Relaxed structures: P42/mnm SnO2(110) on F-43m YNiSb(110)

4 cells of SnO2(110) on 3 of YNiSb(110), with [001] along [001]; the film is strained by −0.4% and −1.5% in the plane and +0.8% along its normal. The learned potential PET-MAD placed the film on the substrate, for up to three pairs of terminations. DFT then relaxed up to 6 Å on each side of the interface, with the rest of the substrate held and the rest of the film rigid, and the same atoms of each slab alone.

The interface (30 Ni, 96 O, 30 Sb, 48 Sn and 30 Y atoms), relaxed in r2SCAN+rVV10:
234
Lattice="0 6.312 0 -13.3898 0 0 0 0 56" pbc="T T F"
Sb -11.158 0.065 7.231
Sb -6.695 0.065 7.231
Sb -2.231 0.065 7.231
Y -11.161 3.201 7.292
Y -6.698 3.201 7.292
Y -2.234 3.201 7.292
Ni -8.93 1.512 7.483
Ni -4.467 1.512 7.483
Ni -0.003 1.512 7.483
Sb -8.929 3.168 9.518
Sb -4.465 3.168 9.518
Sb -0.002 3.168 9.518
Ni -11.158 4.711 9.534
Ni -6.695 4.711 9.534
Ni -2.232 4.711 9.534
Y -8.926 6.306 9.541
Y -4.463 6.306 9.541
Y 0 6.306 9.541
Sb -11.158 0 11.767
Sb -6.695 0 11.767
Sb -2.232 0 11.767
Ni -8.927 1.578 11.767
Ni -4.463 1.578 11.767
Ni 0 1.578 11.767
Y -11.158 3.156 11.767
Y -6.695 3.156 11.767
Y -2.232 3.156 11.767
Y -8.927 0 13.999
Y -4.463 0 13.999
Y 0 0 13.999
Sb -8.927 3.156 13.999
Sb -4.463 3.156 13.999
Sb 0 3.156 13.999
Ni -11.158 4.734 13.999
Ni -6.695 4.734 13.999
Ni -2.232 4.734 13.999
Sb -11.158 0 16.23
Sb -6.695 0 16.23
Sb -2.232 0 16.23
Ni -8.927 1.578 16.23
Ni -4.463 1.578 16.23
Ni 0 1.578 16.23
Y -11.158 3.156 16.23
Y -6.695 3.156 16.23
Y -2.232 3.156 16.23
Y -8.927 0 18.462
Y -4.463 0 18.462
Y 0 0 18.462
Sb -8.927 3.156 18.462
Sb -4.463 3.156 18.462
Sb 0 3.156 18.462
Ni -11.158 4.734 18.462
Ni -6.695 4.734 18.462
Ni -2.232 4.734 18.462
Sb -11.158 0 20.694
Sb -6.695 0 20.694
Sb -2.232 0 20.694
Ni -8.927 1.578 20.694
Ni -4.463 1.578 20.694
Ni 0 1.578 20.694
Y -11.158 3.156 20.694
Y -6.695 3.156 20.694
Y -2.232 3.156 20.694
Sb -8.969 3.153 22.881
Sb -4.421 3.152 22.881
Sb 0 3.167 22.897
Ni -11.172 4.742 22.916
Ni -2.217 4.742 22.916
Ni -6.695 4.769 22.875
Y -8.937 6.308 22.946
Y -4.453 6.307 22.945
Y 0 0.014 22.979
Y -6.695 3.08 24.951
Y -11.236 3.153 25.144
Y -2.153 3.153 25.144
Ni -8.959 1.593 25.157
Ni -4.43 1.592 25.156
Sb -6.694 6.307 25.206
Sb -11.15 0.013 25.264
Sb -2.239 0.012 25.262
Ni 0 1.513 25.276
Sb -8.864 3.448 26.95
Sb -4.524 3.446 26.949
Ni -6.694 4.737 27.236
Ni -11.12 4.739 27.316
Ni -2.269 4.739 27.313
Sb 0.001 3.283 27.503
Y -0.004 0.121 27.59
Y -8.993 0.276 27.729
Y -4.392 0.276 27.729
O -10.045 1.741 29.157
O -3.332 1.741 29.155
O -10.088 5.139 29.158
O -3.292 5.137 29.156
Sn -6.689 4.969 29.697
O -7.998 0.354 30.148
O -5.379 0.355 30.146
O -12.118 0.294 30.297
O -1.257 0.292 30.285
Sn -9.997 3.429 30.379
O -7.963 3.406 30.357
O -5.414 3.406 30.356
Sn -3.379 3.429 30.378
Sn -13.383 1.934 30.458
Sn -3.296 0.299 30.648
O -12.021 3.465 30.594
O -1.355 3.466 30.593
Sn -13.382 4.998 30.595
Sn -10.08 0.299 30.651
Sn -6.688 1.851 30.654
O -9.978 1.917 31.839
O -3.397 1.915 31.837
O -9.995 4.979 31.816
O -3.381 4.98 31.815
O -13.384 1.853 32.534
O -6.689 5.045 32.541
O -6.687 1.851 32.603
O -13.383 5.046 32.59
O -11.337 0.29 33.828
O -2.038 0.29 33.826
Sn -13.383 0.301 33.915
O -8.745 0.3 33.87
Sn -6.688 0.253 33.895
O -4.632 0.3 33.872
Sn -10.033 1.879 33.911
Sn -3.342 1.877 33.91
Sn -13.383 3.439 33.893
O -8.732 3.442 33.907
O -4.643 3.441 33.908
O -11.347 3.451 33.888
Sn -6.688 3.491 33.865
O -2.029 3.451 33.886
Sn -10.019 5.019 33.895
Sn -3.357 5.019 33.894
O -13.384 1.869 35.21
O -6.689 1.869 35.21
O -13.384 5.025 35.21
O -6.689 5.025 35.21
O -10.033 1.869 35.953
O -3.338 1.869 35.953
O -10.033 5.025 35.953
O -3.338 5.025 35.953
O -12.079 0.298 37.271
Sn -10.033 0.291 37.274
O -7.988 0.286 37.275
O -5.384 0.298 37.271
Sn -3.338 0.291 37.274
O -1.293 0.286 37.275
Sn -13.38 1.87 37.274
Sn -6.686 1.87 37.274
Sn -10.033 3.447 37.274
O -7.988 3.442 37.275
Sn -3.338 3.447 37.274
O -1.293 3.442 37.275
O -12.079 3.454 37.271
O -5.384 3.454 37.271
Sn -13.38 5.026 37.274
Sn -6.686 5.026 37.274
O -10.037 1.869 38.595
O -3.342 1.869 38.595
O -10.037 5.025 38.595
O -3.342 5.025 38.595
O -13.38 1.869 39.338
O -6.685 1.869 39.338
O -13.38 5.025 39.338
O -6.685 5.025 39.338
Sn -13.38 0.291 40.66
O -11.335 0.286 40.66
O -8.731 0.298 40.656
Sn -6.685 0.291 40.66
O -4.64 0.286 40.66
O -2.036 0.298 40.656
Sn -10.033 1.87 40.659
Sn -3.338 1.87 40.659
Sn -13.38 3.447 40.66
O -11.335 3.442 40.66
Sn -6.685 3.447 40.66
O -4.64 3.442 40.66
O -8.731 3.454 40.656
O -2.036 3.454 40.656
Sn -10.033 5.026 40.659
Sn -3.338 5.026 40.659
O -13.384 1.869 41.98
O -6.689 1.869 41.98
O -13.384 5.025 41.98
O -6.689 5.025 41.98
O -10.033 1.869 42.723
O -3.338 1.869 42.723
O -10.033 5.025 42.723
O -3.338 5.025 42.723
O -12.07 0.291 44.033
Sn -10.036 0.291 43.991
O -8.002 0.29 44.038
O -5.375 0.291 44.033
Sn -3.341 0.291 43.991
O -1.307 0.29 44.038
O -12.07 3.447 44.033
Sn -10.036 3.447 43.991
O -8.002 3.446 44.038
O -5.375 3.447 44.033
Sn -3.341 3.447 43.991
O -1.307 3.446 44.038
Sn -13.383 1.869 44.087
Sn -6.688 1.869 44.087
Sn -13.383 5.024 44.087
Sn -6.688 5.024 44.087
O -10.04 1.869 45.323
O -3.346 1.869 45.323
O -10.04 5.025 45.323
O -3.346 5.025 45.323
O -13.376 1.867 46.139
O -6.681 1.867 46.139
O -13.376 5.023 46.139
O -6.681 5.023 46.139
Sn -10.035 1.871 47.316
Sn -3.34 1.871 47.316
Sn -10.035 5.026 47.316
Sn -3.34 5.026 47.316
Sn -13.381 0.291 47.596
O -11.278 0.292 47.595
O -8.789 0.293 47.579
Sn -6.686 0.291 47.596
O -4.583 0.292 47.595
O -2.094 0.293 47.579
Sn -13.381 3.447 47.596
O -11.278 3.448 47.595
O -8.789 3.449 47.579
Sn -6.686 3.447 47.596
O -4.583 3.448 47.595
O -2.094 3.449 47.579
O -13.387 1.869 48.778
O -6.692 1.869 48.778
O -13.387 5.025 48.778
O -6.692 5.025 48.778

The strained slab of P42/mnm SnO2(110) alone (96 O and 48 Sn atoms), relaxed in r2SCAN+rVV10:
144
Lattice="0 6.312 0 -13.3898 0 0 0 0 33.6" pbc="T T F"
O -10.037 1.865 6.989
O -3.342 1.865 6.988
O -10.037 5.021 6.988
O -3.342 5.021 6.988
O -12.137 0.287 8.196
Sn -10.036 0.286 8.169
O -7.935 0.287 8.195
O -5.443 0.287 8.196
Sn -3.342 0.286 8.169
O -1.241 0.287 8.195
O -12.138 3.443 8.196
Sn -10.036 3.443 8.169
O -7.935 3.443 8.195
O -5.443 3.443 8.196
Sn -3.342 3.442 8.169
O -1.24 3.443 8.195
Sn -13.384 1.865 8.455
Sn -6.689 1.865 8.455
Sn -13.384 5.021 8.455
Sn -6.689 5.021 8.455
O -10.036 1.865 9.631
O -3.341 1.864 9.631
O -10.036 5.02 9.631
O -3.341 5.02 9.631
O -13.383 1.865 10.442
O -6.688 1.865 10.442
O -13.383 5.021 10.442
O -6.688 5.021 10.442
O -11.35 0.286 11.734
O -8.72 0.286 11.732
O -4.656 0.286 11.734
O -2.025 0.286 11.732
Sn -10.035 1.864 11.676
Sn -3.34 1.864 11.676
O -11.351 3.442 11.734
O -8.72 3.442 11.732
O -4.655 3.442 11.734
O -2.025 3.442 11.732
Sn -10.035 5.02 11.676
Sn -3.34 5.02 11.676
Sn -13.383 0.287 11.775
Sn -6.688 0.287 11.775
Sn -13.383 3.443 11.775
Sn -6.688 3.443 11.775
O -13.384 1.865 13.044
O -6.689 1.865 13.044
O -13.384 5.021 13.044
O -6.689 5.021 13.044
O -10.033 1.864 13.787
O -3.338 1.864 13.787
O -10.033 5.02 13.787
O -3.338 5.02 13.787
O -12.078 0.293 15.105
Sn -10.032 0.286 15.108
O -7.987 0.282 15.109
O -5.383 0.293 15.105
Sn -3.338 0.286 15.108
O -1.292 0.282 15.109
Sn -13.38 1.865 15.108
Sn -6.685 1.865 15.108
O -12.078 3.449 15.105
Sn -10.032 3.442 15.108
O -7.987 3.438 15.109
O -5.383 3.449 15.105
Sn -3.338 3.442 15.108
O -1.292 3.438 15.109
Sn -13.38 5.021 15.108
Sn -6.685 5.021 15.108
O -10.036 1.865 16.429
O -3.341 1.865 16.429
O -10.036 5.021 16.429
O -3.341 5.021 16.429
O -13.38 1.864 17.172
O -6.685 1.864 17.172
O -13.38 5.02 17.172
O -6.685 5.02 17.172
Sn -13.38 0.286 18.494
O -11.335 0.282 18.494
O -8.731 0.293 18.49
Sn -6.685 0.286 18.494
O -4.64 0.282 18.494
O -2.036 0.293 18.49
Sn -10.033 1.865 18.494
Sn -3.338 1.865 18.494
Sn -13.38 3.442 18.494
O -11.335 3.438 18.494
O -8.731 3.449 18.49
Sn -6.685 3.442 18.494
O -4.64 3.438 18.494
O -2.036 3.449 18.49
Sn -10.033 5.021 18.494
Sn -3.338 5.021 18.494
O -13.384 1.865 19.814
O -6.689 1.865 19.814
O -13.384 5.021 19.814
O -6.689 5.021 19.814
O -10.033 1.864 20.557
O -3.338 1.864 20.557
O -10.033 5.02 20.557
O -3.338 5.02 20.557
Sn -10.036 0.286 21.826
Sn -3.341 0.286 21.826
Sn -10.036 3.442 21.826
Sn -3.341 3.442 21.826
O -12.07 0.286 21.867
O -8.002 0.286 21.872
O -5.375 0.286 21.867
O -1.307 0.286 21.872
Sn -13.383 1.864 21.921
Sn -6.688 1.864 21.921
O -12.07 3.442 21.867
O -8.002 3.442 21.872
O -5.375 3.442 21.867
O -1.307 3.442 21.872
Sn -13.383 5.02 21.921
Sn -6.688 5.02 21.921
O -10.04 1.864 23.157
O -3.345 1.864 23.157
O -10.04 5.02 23.157
O -3.345 5.02 23.157
O -13.375 1.862 23.974
O -6.68 1.862 23.974
O -13.375 5.018 23.974
O -6.68 5.018 23.974
Sn -10.034 1.866 25.15
Sn -3.339 1.866 25.15
Sn -10.034 5.022 25.15
Sn -3.339 5.022 25.15
Sn -13.38 0.286 25.43
O -11.277 0.288 25.429
O -8.789 0.288 25.413
Sn -6.685 0.286 25.43
O -4.582 0.288 25.429
O -2.094 0.288 25.413
Sn -13.38 3.442 25.43
O -11.277 3.444 25.429
O -8.789 3.444 25.413
Sn -6.685 3.442 25.43
O -4.582 3.444 25.429
O -2.094 3.444 25.413
O -13.386 1.864 26.612
O -6.691 1.864 26.612
O -13.386 5.02 26.612
O -6.691 5.02 26.612
